Relaxed structures from a DFT study of a free-standing (112) film of 8 cation layers cut from tetragonal (P42/nmc) Hf0.5Zr0.5O2; indexed on a 3.6 × 3.6 × 5.2 Å cell, Hf and Zr in alternate planes, with 1 × (O replaced by 2 Cl) on each face per 37 Å² cell

They can include metastable forms, forms that only their symmetry keeps from distorting, and reference structures, such as a clean host or a free molecule. Many lattices were held, and may come from another functional. Learned potentials proposed many of the starting structures, and made any amorphous part.

A film (4 Cl, 8 Hf, 30 O and 8 Zr atoms), relaxed in r2SCAN+rVV10:
50
Lattice="5.0625 0 0 0 7.2434 0 0 0 31.4" pbc="T T F"
Cl 2.101 0.104 7.008
Cl 4.176 4.897 8.41
O 1.04 2.203 9.202
Zr 2.287 0.5 9.339
O 3.479 2.196 9.445
Hf 2.249 3.795 9.606
O 1.582 5.779 9.855
O 4.072 0.039 10.401
Hf 4.85 2.039 10.903
Zr 4.968 5.65 11.097
O 3.601 4.015 11.23
O 1.445 0.793 11.336
O 1.064 3.684 11.325
O 4.063 1.572 12.75
O 1.099 5.847 12.787
O 3.633 6.043 12.927
Zr 2.373 4.159 13.032
Hf 2.336 0.432 13.139
O 1.625 2.36 13.653
O 4.185 3.883 14.1
Hf 4.876 5.822 14.617
Zr 4.867 2.075 14.726
O 1.078 0.229 14.852
O 3.609 0.384 14.99
O 1.637 4.74 14.967
O 1.077 2.393 16.411
O 4.169 5.28 16.433
O 3.609 2.547 16.547
Zr 2.336 0.702 16.674
Hf 2.345 4.199 16.782
O 1.653 6.137 17.299
O 4.157 0.417 17.744
Hf 4.867 2.345 18.261
Zr 4.905 5.861 18.368
O 1.102 3.976 18.472
O 1.532 1.204 18.65
O 3.631 4.173 18.613
O 3.976 1.981 20.064
O 3.596 6.334 20.074
O 1.069 6.005 20.171
Zr 2.437 4.367 20.302
Hf 2.319 0.735 20.497
O 1.54 2.735 20.996
O 4.114 4.239 21.541
Hf 4.781 6.223 21.794
O 0.948 0.578 21.955
Zr 4.819 2.274 22.061
O 3.571 0.571 22.198
Cl 1.644 5.12 22.992
Cl 4.629 2.67 24.392

A film (4 Cl, 8 Hf, 30 O and 8 Zr atoms), relaxed in r2SCAN+rVV10:
50
Lattice="5.0625 0 0 0 7.2434 0 0 0 31.4" pbc="T T F"
Cl 2.033 0.049 7.014
Cl 4.124 4.855 8.419
O 0.982 2.161 9.205
Zr 2.229 0.458 9.342
O 3.421 2.153 9.446
Hf 2.192 3.752 9.61
O 1.527 5.736 9.861
O 4.015 7.24 10.404
Hf 4.792 1.996 10.904
Zr 4.911 5.607 11.1
O 3.544 3.968 11.233
O 1.386 0.749 11.338
O 1.007 3.64 11.328
O 4.005 1.527 12.751
O 1.042 5.802 12.789
O 3.577 5.998 12.927
Zr 2.317 4.112 13.033
Hf 2.279 0.386 13.14
O 1.569 2.314 13.656
O 4.13 3.838 14.1
Hf 4.82 5.776 14.618
Zr 4.81 2.028 14.727
O 1.021 0.184 14.853
O 3.552 0.337 14.989
O 1.583 4.696 14.967
O 1.02 2.349 16.411
O 4.113 5.233 16.433
O 3.552 2.501 16.546
Zr 2.28 0.657 16.673
Hf 2.289 4.153 16.782
O 1.598 6.092 17.3
O 4.103 0.371 17.742
Hf 4.811 2.299 18.26
Zr 4.847 5.815 18.368
O 1.044 3.933 18.472
O 1.477 1.162 18.649
O 3.573 4.126 18.613
O 3.922 1.935 20.063
O 3.537 6.291 20.072
O 1.011 5.964 20.169
Zr 2.378 4.327 20.3
Hf 2.262 0.694 20.496
O 1.485 2.693 20.996
O 4.058 4.197 21.535
Hf 4.723 6.181 21.791
O 0.89 0.536 21.955
Zr 4.761 2.233 22.059
O 3.514 0.529 22.196
Cl 1.587 5.075 22.986
Cl 4.554 2.641 24.386

A film (4 Cl, 8 Hf, 30 O and 8 Zr atoms), relaxed in r2SCAN+rVV10:
50
Lattice="5.0625 0 0 0 7.2434 0 0 0 31.2" pbc="T T F"
Cl 2.849 3.64 6.977
Cl 0.745 1.224 8.384
O 4.015 5.781 9.095
Hf 2.752 4.099 9.29
O 1.585 5.806 9.346
Zr 2.838 0.164 9.468
O 3.451 2.178 9.806
O 0.977 3.63 10.31
Zr 0.214 5.653 10.81
Hf 0.101 1.983 11.011
O 3.998 0.077 11.217
O 1.47 0.378 11.15
O 3.567 4.447 11.233
O 3.963 2.215 12.665
O 0.944 5.155 12.688
O 1.42 2.392 12.81
Hf 2.679 0.55 12.921
Zr 2.719 4.057 13.043
O 3.435 6.009 13.547
O 0.886 0.234 14.006
Zr 0.181 2.19 14.529
Hf 0.179 5.682 14.629
O 3.376 1.147 14.84
O 3.973 3.872 14.771
O 1.443 4 14.916
O 3.974 6.014 16.284
O 0.844 1.622 16.359
O 1.442 6.142 16.43
Hf 2.711 4.332 16.57
Zr 2.713 0.579 16.671
O 3.416 2.536 17.195
O 0.905 4.004 17.654
Zr 0.187 5.956 18.157
Hf 0.147 2.221 18.279
O 3.95 0.377 18.391
O 1.432 0.555 18.534
O 3.476 4.857 18.512
O 3.999 2.391 20.048
O 1.464 2.692 19.984
O 1.037 5.568 19.966
Hf 2.631 0.785 20.19
Zr 2.745 4.357 20.389
O 3.507 6.382 20.891
O 0.918 0.59 21.396
Zr 0.305 2.604 21.732
O 4.115 4.205 21.854
Hf 0.219 5.912 21.909
O 1.482 4.23 22.104
Cl 3.272 1.544 22.812
Cl 0.306 6.367 24.223
